Relaxed crystal structures

LiReOs2 (Fm-3m), relaxed in r2SCAN:
{"group": "Fm-3m", "cell": {"a": 5.993}, "sites": [["Re", "4a", 0, 0, 0], ["Li", "4b", 0.5, 0.5, 0.5], ["Os", "8c", 0.25, 0.25, 0.25]]}

LiWIr2 (Fm-3m), relaxed in r2SCAN:
{"group": "Fm-3m", "cell": {"a": 6.064}, "sites": [["W", "4a", 0, 0, 0], ["Li", "4b", 0.5, 0.5, 0.5], ["Ir", "8c", 0.25, 0.25, 0.25]]}

LiWOs2 (Fm-3m), relaxed in r2SCAN:
{"group": "Fm-3m", "cell": {"a": 6.044}, "sites": [["W", "4a", 0, 0, 0], ["Li", "4b", 0.5, 0.5, 0.5], ["Os", "8c", 0.25, 0.25, 0.25]]}
